Relaxed structures from a DFT study of these cases:
- H2 adsorbed on a full inhibitor layer of hexafluoroacetylacetone (enol) (bound by Hhfac → C5HO2F6* + ½ H2; 2.0 per nm²) on bare W(110)
- the reaction C5HF6O2* + H2 → Hhfac + H* at a full inhibitor layer of hexafluoroacetylacetone (enol) (bound by Hhfac → C5HO2F6* + ½ H2; 2.0 per nm²) on bare W(110)

They can include metastable forms and reference structures, such as a clean host or a free molecule. Learned potentials proposed many of the starting structures, and made any amorphous part.

A slab (C15F18H5O6W84), relaxed in r2SCAN+rVV10 with the first 42 atoms held:
128
Lattice="12.9382 0 0 -5.9863 11.47 0 0 0 27.5" pbc="T T F"
W 3.862 0.273 6
W 11.586 0.819 6
W 6.373 1.365 6
W 1.159 1.912 6
W 8.883 2.458 6
W 3.669 3.004 6
W -1.545 3.55 6
W 6.179 4.096 6
W 0.965 4.643 6
W 8.69 5.189 6
W 3.476 5.735 6
W -1.738 6.281 6
W 5.986 6.827 6
W 0.772 7.374 6
W 8.497 7.92 6
W 3.283 8.466 6
W -1.931 9.012 6
W 5.793 9.558 6
W 0.579 10.104 6
W -4.635 10.651 6
W 3.09 11.197 6
W 0 0 8.235
W 7.724 0.546 8.235
W 2.51 1.092 8.235
W 10.235 1.639 8.235
W 5.021 2.185 8.235
W -0.193 2.731 8.235
W 7.531 3.277 8.235
W 2.317 3.823 8.235
W 10.042 4.37 8.235
W 4.828 4.916 8.235
W -0.386 5.462 8.235
W 7.338 6.008 8.235
W 2.124 6.554 8.235
W -3.09 7.101 8.235
W 4.635 7.647 8.235
W -0.579 8.193 8.235
W 7.145 8.739 8.235
W 1.931 9.285 8.235
W -3.283 9.832 8.235
W 4.441 10.378 8.235
W -0.772 10.924 8.235
W 11.589 0.822 10.433
W 8.666 5.194 10.444
W 0.752 7.382 10.448
W 5.771 9.568 10.434
W 0.572 10.112 10.443
W 3.86 0.278 10.482
W 6.397 1.382 10.468
W 1.162 1.906 10.489
W 8.89 2.463 10.53
W 3.652 3.014 10.463
W -1.545 3.534 10.511
W 6.17 4.09 10.457
W 0.964 4.631 10.491
W 3.475 5.735 10.512
W -1.737 6.26 10.459
W 5.99 6.811 10.451
W 8.52 7.931 10.479
W 3.271 8.443 10.507
W -1.927 9.011 10.458
W -4.622 10.644 10.508
W 3.077 11.189 10.496
W 7.748 0.501 12.649
W 7.333 5.988 12.597
W -0.582 8.202 12.554
W 7.104 8.701 12.613
W 4.496 10.375 12.593
W -0.71 10.911 12.597
W 2.544 1.079 12.675
W 10.309 1.507 12.735
W 4.973 2.168 12.661
W -0.195 2.749 12.674
W 2.266 3.78 12.68
W 10.006 4.482 12.667
W 4.836 4.889 12.656
W -0.391 5.516 12.682
W 2.01 6.526 12.7
W -3.114 7.096 12.666
W 4.747 7.621 12.701
W 6.924 11.418 12.685
W 7.521 3.324 12.752
W 1.895 9.267 12.779
W -3.126 9.84 12.754
O 8.795 1.378 14.212
O 4.325 6.296 14.248
O 4.223 9.045 14.191
O 11.263 2.605 14.262
O -3.627 8.481 14.302
O -3.671 11.259 14.292
H 5.048 2.729 14.43
H 4.863 1.852 14.484
C 10.557 3.769 14.642
C 7.937 8.567 14.625
C 8.196 2.57 14.702
C 9.101 3.724 14.715
C 2.972 6.343 14.658
C 2.309 7.649 14.731
C 2.896 9.004 14.717
C 7.294 9.877 14.674
C -5.049 11.222 14.656
F 2.497 4.039 15.113
F -0.493 5.155 15.057
F 7.444 6.26 15.063
H 6.344 9.844 15.2
H 8.703 4.552 15.289
H 1.396 7.603 15.32
C 7.52 7.547 15.642
C -1.636 4.577 15.653
C 2.725 5.298 15.709
F 1.113 1.831 15.783
C 0.702 0.555 15.91
F 6.731 1.206 15.967
C 7.497 2.305 16.01
C 2.864 9.713 16.045
F 3.468 10.907 15.999
F -2.342 5.597 16.128
F 6.316 7.769 16.148
F 12.335 0.571 16.223
F 6.715 3.351 16.343
F 3.78 5.104 16.495
F 1.665 5.535 16.466
F 1.603 9.885 16.465
F 8.393 7.408 16.636
F -1.157 3.869 16.668
F 1.366 0.039 16.964
F 8.375 2.131 17.017
F 3.507 8.99 16.993

A slab (C15F18H5O6W84), relaxed in r2SCAN+rVV10 with the first 42 atoms held:
128
Lattice="12.9382 0 0 -5.9863 11.47 0 0 0 27.5" pbc="T T F"
W 3.862 0.273 6
W 11.586 0.819 6
W 6.373 1.365 6
W 1.159 1.912 6
W 8.883 2.458 6
W 3.669 3.004 6
W -1.545 3.55 6
W 6.179 4.096 6
W 0.965 4.643 6
W 8.69 5.189 6
W 3.476 5.735 6
W -1.738 6.281 6
W 5.986 6.827 6
W 0.772 7.374 6
W 8.497 7.92 6
W 3.283 8.466 6
W -1.931 9.012 6
W 5.793 9.558 6
W 0.579 10.104 6
W -4.635 10.651 6
W 3.09 11.197 6
W 0 0 8.235
W 7.724 0.546 8.235
W 2.51 1.092 8.235
W 10.235 1.639 8.235
W 5.021 2.185 8.235
W -0.193 2.731 8.235
W 7.531 3.277 8.235
W 2.317 3.823 8.235
W 10.042 4.37 8.235
W 4.828 4.916 8.235
W -0.386 5.462 8.235
W 7.338 6.008 8.235
W 2.124 6.554 8.235
W -3.09 7.101 8.235
W 4.635 7.647 8.235
W -0.579 8.193 8.235
W 7.145 8.739 8.235
W 1.931 9.285 8.235
W -3.283 9.832 8.235
W 4.441 10.378 8.235
W -0.772 10.924 8.235
W 11.589 0.822 10.433
W 8.666 5.194 10.444
W 0.753 7.382 10.448
W 5.771 9.568 10.434
W 0.572 10.112 10.443
W 3.86 0.278 10.482
W 6.398 1.382 10.469
W 1.162 1.905 10.489
W 8.89 2.463 10.53
W 3.652 3.014 10.463
W -1.545 3.534 10.51
W 6.17 4.09 10.457
W 0.964 4.631 10.491
W 3.475 5.735 10.512
W -1.737 6.26 10.459
W 5.99 6.811 10.451
W 8.52 7.931 10.479
W 3.271 8.443 10.507
W -1.926 9.011 10.458
W -4.622 10.644 10.508
W 3.077 11.189 10.496
W 7.748 0.501 12.649
W 7.333 5.988 12.596
W -0.582 8.202 12.554
W 7.103 8.7 12.613
W 4.496 10.375 12.593
W -0.71 10.911 12.597
W 2.544 1.079 12.675
W 10.309 1.507 12.736
W 4.972 2.168 12.661
W -0.195 2.749 12.674
W 2.266 3.78 12.68
W 10.006 4.482 12.667
W 4.836 4.889 12.656
W -0.39 5.516 12.682
W 2.01 6.526 12.701
W -3.115 7.096 12.666
W 4.747 7.621 12.701
W 6.923 11.418 12.684
W 7.521 3.324 12.752
W 1.895 9.268 12.779
W -3.126 9.84 12.754
O 8.795 1.378 14.212
O 4.324 6.296 14.249
O 4.222 9.045 14.19
O 11.263 2.605 14.262
O -3.627 8.481 14.302
O -3.671 11.259 14.292
H 5.047 2.73 14.43
H 4.863 1.853 14.484
C 10.557 3.769 14.642
C 7.937 8.568 14.625
C 8.196 2.569 14.702
C 9.101 3.724 14.716
C 2.971 6.342 14.658
C 2.308 7.649 14.732
C 2.895 9.004 14.717
C 7.294 9.877 14.674
C -5.049 11.222 14.656
F 2.499 4.038 15.113
F -0.493 5.155 15.057
F 7.445 6.26 15.064
H 6.344 9.845 15.2
H 8.703 4.551 15.289
H 1.396 7.602 15.321
C 7.52 7.547 15.642
C -1.636 4.577 15.653
C 2.725 5.297 15.709
F 1.113 1.831 15.782
C 0.702 0.555 15.91
F 6.73 1.206 15.967
C 7.497 2.305 16.01
C 2.864 9.714 16.045
F 3.469 10.906 15.999
F -2.342 5.597 16.128
F 6.315 7.77 16.148
F 12.336 0.571 16.223
F 6.716 3.352 16.344
F 3.78 5.104 16.496
F 1.665 5.534 16.466
F 1.602 9.886 16.465
F 8.392 7.41 16.637
F -1.157 3.869 16.668
F 1.366 0.04 16.964
F 8.375 2.13 17.017
F 3.506 8.99 16.993

A slab (C10F12H3O4W84), relaxed in r2SCAN+rVV10 with the first 42 atoms held:
113
Lattice="12.9382 0 0 -5.9863 11.47 0 0 0 27.5" pbc="T T F"
W 3.862 0.273 6
W 11.586 0.819 6
W 6.373 1.365 6
W 1.159 1.912 6
W 8.883 2.458 6
W 3.669 3.004 6
W -1.545 3.55 6
W 6.179 4.096 6
W 0.965 4.643 6
W 8.69 5.189 6
W 3.476 5.735 6
W -1.738 6.281 6
W 5.986 6.827 6
W 0.772 7.374 6
W 8.497 7.92 6
W 3.283 8.466 6
W -1.931 9.012 6
W 5.793 9.558 6
W 0.579 10.104 6
W -4.635 10.651 6
W 3.09 11.197 6
W 0 0 8.235
W 7.724 0.546 8.235
W 2.51 1.092 8.235
W 10.235 1.639 8.235
W 5.021 2.185 8.235
W -0.193 2.731 8.235
W 7.531 3.277 8.235
W 2.317 3.823 8.235
W 10.042 4.37 8.235
W 4.828 4.916 8.235
W -0.386 5.462 8.235
W 7.338 6.008 8.235
W 2.124 6.554 8.235
W -3.09 7.101 8.235
W 4.635 7.647 8.235
W -0.579 8.193 8.235
W 7.145 8.739 8.235
W 1.931 9.285 8.235
W -3.283 9.832 8.235
W 4.441 10.378 8.235
W -0.772 10.924 8.235
W 11.591 0.823 10.443
W 5.774 9.579 10.427
W 3.861 0.266 10.475
W 6.388 1.391 10.487
W 1.161 1.895 10.487
W 8.893 2.474 10.534
W 3.664 2.995 10.466
W -1.542 3.541 10.516
W 6.175 4.117 10.451
W 0.96 4.627 10.487
W 8.666 5.207 10.456
W 3.467 5.725 10.469
W -1.73 6.265 10.472
W 5.986 6.831 10.466
W 0.768 7.356 10.476
W 8.507 7.934 10.499
W 3.274 8.454 10.451
W -1.921 8.999 10.464
W 0.581 10.112 10.453
W -4.627 10.641 10.524
W 3.086 11.216 10.474
W 5 2.147 12.631
W 2.299 3.797 12.641
W 4.831 4.914 12.62
W 7.296 5.995 12.637
W 2.131 6.55 12.635
W 4.607 7.612 12.613
W -0.553 8.194 12.598
W 1.946 9.297 12.614
W 4.448 10.334 12.558
W -0.721 10.923 12.597
W 7.764 0.496 12.669
W 2.561 1.073 12.676
W 10.328 1.504 12.743
W -0.171 2.753 12.679
W 7.524 3.325 12.75
W 10.024 4.503 12.672
W -0.353 5.511 12.693
W -3.105 7.109 12.675
W 7.023 8.72 12.668
W 6.929 11.435 12.707
W -3.132 9.829 12.75
H 4.02 3.59 13.726
O 8.827 1.33 14.254
O 11.286 2.588 14.28
O -3.643 8.489 14.3
O -3.648 11.256 14.292
C 10.571 3.75 14.642
C 7.926 8.59 14.643
C 8.214 2.539 14.683
C 9.116 3.695 14.728
C 7.303 9.914 14.709
C -5.018 11.247 14.671
F -0.451 5.082 15.113
F 7.558 6.289 15.139
H 8.714 4.515 15.308
H 6.374 9.899 15.268
C -1.633 4.561 15.664
C 7.53 7.583 15.677
F 6.523 1.311 15.802
F 1.189 1.87 15.769
C 0.763 0.602 15.917
C 7.413 2.307 15.939
F -2.33 5.612 16.09
F 6.291 7.756 16.128
F 12.4 0.64 16.25
F 6.74 3.421 16.278
F -1.232 3.856 16.717
F 8.362 7.533 16.716
F 1.433 0.089 16.968
F 8.205 1.982 16.98

A slab (C10F12H3O4W84), relaxed in r2SCAN+rVV10 with the first 42 atoms held:
113
Lattice="12.9382 0 0 -5.9863 11.47 0 0 0 27.5" pbc="T T F"
W 3.862 0.273 6
W 11.586 0.819 6
W 6.373 1.366 6
W 1.159 1.912 6
W 8.883 2.458 6
W 3.669 3.004 6
W -1.545 3.55 6
W 6.18 4.096 6
W 0.966 4.643 6
W 8.69 5.189 6
W 3.476 5.735 6
W -1.738 6.281 6
W 5.986 6.827 6
W 0.772 7.374 6
W 8.497 7.92 6
W 3.283 8.466 6
W -1.931 9.012 6
W 5.793 9.558 6
W 0.579 10.104 6
W -4.635 10.651 6
W 3.09 11.197 6
W 0 0 8.235
W 7.724 0.546 8.235
W 2.51 1.092 8.235
W 10.235 1.639 8.235
W 5.021 2.185 8.235
W -0.193 2.731 8.235
W 7.531 3.277 8.235
W 2.317 3.823 8.235
W 10.042 4.37 8.235
W 4.828 4.916 8.235
W -0.386 5.462 8.235
W 7.338 6.008 8.235
W 2.124 6.554 8.235
W -3.09 7.1 8.235
W 4.635 7.647 8.235
W -0.579 8.193 8.235
W 7.145 8.739 8.235
W 1.931 9.285 8.235
W -3.283 9.832 8.235
W 4.442 10.378 8.235
W -0.772 10.924 8.235
W 11.592 0.824 10.44
W 5.775 9.578 10.427
W 3.861 0.266 10.475
W 6.387 1.391 10.486
W 1.162 1.893 10.484
W 8.893 2.474 10.538
W 3.664 2.997 10.463
W -1.543 3.542 10.516
W 6.174 4.117 10.453
W 0.961 4.627 10.487
W 8.665 5.207 10.457
W 3.467 5.727 10.466
W -1.73 6.265 10.474
W 5.985 6.833 10.467
W 0.769 7.356 10.476
W 8.508 7.933 10.497
W 3.274 8.454 10.453
W -1.92 9.002 10.464
W 0.583 10.112 10.454
W -4.627 10.642 10.522
W 3.086 11.215 10.475
W 4.992 2.146 12.616
W 2.298 3.807 12.619
W 4.823 4.922 12.621
W 7.316 6.02 12.632
W 2.134 6.538 12.634
W 4.617 7.616 12.612
W -0.549 8.193 12.596
W 1.952 9.283 12.616
W 4.455 10.336 12.556
W -0.71 10.925 12.598
W 7.776 0.494 12.679
W 2.577 1.097 12.678
W 10.325 1.514 12.73
W -0.18 2.755 12.676
W 10.014 4.498 12.675
W -0.361 5.516 12.698
W -3.099 7.113 12.677
W 7.033 8.727 12.67
W -3.126 9.837 12.749
W 6.934 11.436 12.706
W 7.533 3.32 12.772
H 5.762 3.511 13.719
O 8.86 1.28 14.285
O 11.292 2.592 14.277
O -3.631 8.501 14.302
O -3.636 11.27 14.288
C 10.572 3.749 14.643
C 7.938 8.603 14.644
C 8.244 2.491 14.686
C 9.119 3.667 14.74
C 7.315 9.927 14.711
C -5.007 11.262 14.667
F -0.457 5.087 15.115
F 7.579 6.302 15.155
H 8.703 4.475 15.329
H 6.388 9.913 15.272
C -1.637 4.561 15.667
C 7.544 7.597 15.683
F 6.545 1.266 15.799
F 1.196 1.889 15.759
C 0.775 0.62 15.912
C 7.43 2.265 15.937
F -2.339 5.608 16.094
F 6.302 7.77 16.128
F 12.413 0.655 16.248
F 6.749 3.378 16.269
F -1.232 3.857 16.718
F 8.371 7.56 16.726
F 1.45 0.112 16.961
F 8.217 1.95 16.984

A slab (C15F18H3O6W84), relaxed in r2SCAN+rVV10 with the first 42 atoms held:
126
Lattice="12.9382 0 0 -5.9863 11.47 0 0 0 27.5" pbc="T T F"
W 3.862 0.273 6
W 11.586 0.819 6
W 6.373 1.365 6
W 1.159 1.912 6
W 8.883 2.458 6
W 3.669 3.004 6
W -1.545 3.55 6
W 6.179 4.096 6
W 0.965 4.643 6
W 8.69 5.189 6
W 3.476 5.735 6
W -1.738 6.281 6
W 5.986 6.827 6
W 0.772 7.374 6
W 8.497 7.92 6
W 3.283 8.466 6
W -1.931 9.012 6
W 5.793 9.558 6
W 0.579 10.104 6
W -4.635 10.651 6
W 3.09 11.197 6
W 0 0 8.235
W 7.724 0.546 8.235
W 2.51 1.092 8.235
W 10.235 1.639 8.235
W 5.021 2.185 8.235
W -0.193 2.731 8.235
W 7.531 3.277 8.235
W 2.317 3.823 8.235
W 10.042 4.37 8.235
W 4.828 4.916 8.235
W -0.386 5.462 8.235
W 7.338 6.008 8.235
W 2.124 6.554 8.235
W -3.09 7.101 8.235
W 4.635 7.647 8.235
W -0.579 8.193 8.235
W 7.145 8.739 8.235
W 1.931 9.285 8.235
W -3.283 9.832 8.235
W 4.441 10.378 8.235
W -0.772 10.924 8.235
W 11.589 0.822 10.435
W 6.175 4.104 10.443
W 8.668 5.195 10.445
W 0.754 7.38 10.448
W 5.77 9.569 10.434
W 0.572 10.111 10.439
W 3.856 0.27 10.476
W 6.384 1.388 10.475
W 1.163 1.905 10.497
W 8.892 2.462 10.523
W 3.666 3.005 10.482
W -1.546 3.534 10.512
W 0.967 4.627 10.493
W 3.472 5.732 10.511
W -1.735 6.256 10.459
W 5.99 6.814 10.452
W 8.52 7.931 10.477
W 3.272 8.441 10.509
W -1.926 9.008 10.457
W -4.621 10.646 10.51
W 3.074 11.19 10.495
W 5 2.157 12.612
W 4.836 4.876 12.649
W 7.334 5.994 12.592
W -0.582 8.2 12.551
W 7.107 8.704 12.61
W 4.498 10.374 12.594
W -0.709 10.914 12.591
W 7.743 0.504 12.652
W 2.572 1.083 12.683
W 10.3 1.507 12.737
W -0.199 2.755 12.68
W 7.496 3.321 12.73
W 2.264 3.771 12.707
W 9.998 4.482 12.666
W -0.391 5.508 12.684
W 2.008 6.526 12.698
W -3.115 7.096 12.667
W 4.748 7.619 12.699
W 6.926 11.422 12.683
W 1.896 9.271 12.774
W -3.128 9.835 12.753
O 8.775 1.364 14.228
O 4.305 6.29 14.237
O 4.24 9.043 14.194
O 11.246 2.599 14.267
O -3.619 8.479 14.31
O -3.664 11.253 14.292
C 10.529 3.758 14.646
C 7.945 8.569 14.624
C 8.165 2.562 14.68
C 9.075 3.709 14.725
C 2.956 6.354 14.657
C 2.306 7.668 14.725
C 2.909 9.016 14.707
C 7.3 9.876 14.673
C -5.042 11.222 14.651
F 2.493 4.056 15.124
F -0.519 5.144 15.059
F 7.446 6.261 15.059
H 6.35 9.844 15.199
H 8.675 4.539 15.294
H 1.396 7.633 15.317
C 7.519 7.547 15.638
C -1.665 4.572 15.654
C 2.707 5.32 15.716
F 6.469 1.327 15.779
F 1.118 1.829 15.781
C 0.707 0.554 15.907
C 7.359 2.321 15.931
C 2.871 9.738 16.029
F 3.536 10.898 15.989
F -2.371 5.597 16.12
F 6.311 7.77 16.137
F 12.339 0.57 16.217
F 6.684 3.435 16.27
F 1.608 9.978 16.41
F 3.752 5.14 16.516
F 1.635 5.559 16.457
F 8.385 7.41 16.638
F -1.191 3.869 16.674
F 1.368 0.036 16.96
F 8.143 1.992 16.975
F 3.449 8.993 17.002

A slab (C10F12H3O4W84), relaxed in r2SCAN+rVV10 with the first 42 atoms held:
113
Lattice="12.9382 0 0 -5.9863 11.47 0 0 0 27.5" pbc="T T F"
W 3.862 0.273 6
W 11.586 0.819 6
W 6.373 1.365 6
W 1.159 1.912 6
W 8.883 2.458 6
W 3.669 3.004 6
W -1.545 3.55 6
W 6.179 4.096 6
W 0.965 4.643 6
W 8.69 5.189 6
W 3.476 5.735 6
W -1.738 6.281 6
W 5.986 6.827 6
W 0.772 7.374 6
W 8.497 7.92 6
W 3.283 8.466 6
W -1.931 9.012 6
W 5.793 9.558 6
W 0.579 10.104 6
W -4.635 10.651 6
W 3.09 11.197 6
W 0 0 8.235
W 7.724 0.546 8.235
W 2.51 1.092 8.235
W 10.235 1.639 8.235
W 5.021 2.185 8.235
W -0.193 2.731 8.235
W 7.531 3.277 8.235
W 2.317 3.823 8.235
W 10.042 4.37 8.235
W 4.828 4.916 8.235
W -0.386 5.462 8.235
W 7.338 6.008 8.235
W 2.124 6.554 8.235
W -3.09 7.101 8.235
W 4.635 7.647 8.235
W -0.579 8.193 8.235
W 7.145 8.739 8.235
W 1.931 9.285 8.235
W -3.283 9.832 8.235
W 4.441 10.378 8.235
W -0.772 10.924 8.235
W 6.173 4.094 10.436
W 8.664 5.185 10.434
W 0.75 7.386 10.447
W 0.573 10.112 10.446
W 3.868 0.282 10.47
W 11.6 0.817 10.459
W 6.382 1.384 10.485
W 1.172 1.922 10.473
W 8.894 2.451 10.524
W 3.67 3.012 10.49
W -1.548 3.531 10.513
W 0.963 4.636 10.496
W 3.474 5.739 10.516
W -1.74 6.268 10.464
W 5.983 6.813 10.454
W 8.504 7.93 10.452
W 3.277 8.448 10.524
W -1.931 9.023 10.468
W 5.785 9.548 10.467
W -4.625 10.657 10.457
W 3.082 11.186 10.504
W 7.349 6.017 12.548
W 2.51 1.101 12.628
W 5 2.18 12.631
W -3.109 7.1 12.617
W -0.62 8.193 12.6
W 7.218 8.721 12.596
W -0.747 10.951 12.619
W -5.949 11.423 12.586
W 7.73 0.497 12.665
W 10.296 1.511 12.74
W -0.196 2.727 12.685
W 7.496 3.327 12.727
W 2.266 3.795 12.706
W 9.984 4.465 12.666
W 4.836 4.883 12.664
W -0.397 5.504 12.691
W 2.008 6.535 12.693
W 4.781 7.613 12.724
W 1.912 9.283 12.749
W -3.262 9.849 12.651
W 4.549 10.351 12.653
H -1.556 9.602 13.716
O 8.764 1.342 14.248
O 4.307 9.02 14.248
O 11.241 2.588 14.288
O 4.301 6.279 14.254
C 10.52 3.752 14.645
C 8.152 2.55 14.678
C 9.06 3.703 14.721
C 2.949 6.365 14.657
C 2.317 7.69 14.708
C 2.952 9.024 14.686
F -0.535 5.144 15.068
F 2.438 4.08 15.161
H 8.653 4.537 15.281
H 1.407 7.673 15.301
C -1.684 4.575 15.654
C 2.674 5.349 15.729
F 6.434 1.341 15.775
C 7.338 2.323 15.926
C 2.851 9.759 16.001
F 3.547 10.899 16
F -2.394 5.602 16.111
F 6.676 3.445 16.263
F 1.57 10.038 16.295
F 3.711 5.165 16.539
F 1.604 5.622 16.462
F -1.219 3.879 16.685
F 8.113 1.984 16.974
F 3.335 9.006 17.016

A molecule (C5F6H2O2), relaxed in r2SCAN+rVV10:
15
C5F6H2O2
O 0.917 1.691 -0.708
C 0.619 0.974 0.34
C -0.059 -0.21 0.296
C -0.466 -0.677 -0.988
O -0.234 -0.083 -2.047
C -1.289 -1.977 -1.069
F -1.036 -2.788 -0.03
F -1.033 -2.64 -2.192
F -2.598 -1.673 -1.043
C 1.111 1.594 1.636
F 0.572 2.807 1.805
F 0.788 0.84 2.691
F 2.442 1.731 1.61
H -0.273 -0.762 1.196
H 0.54 1.174 -1.497
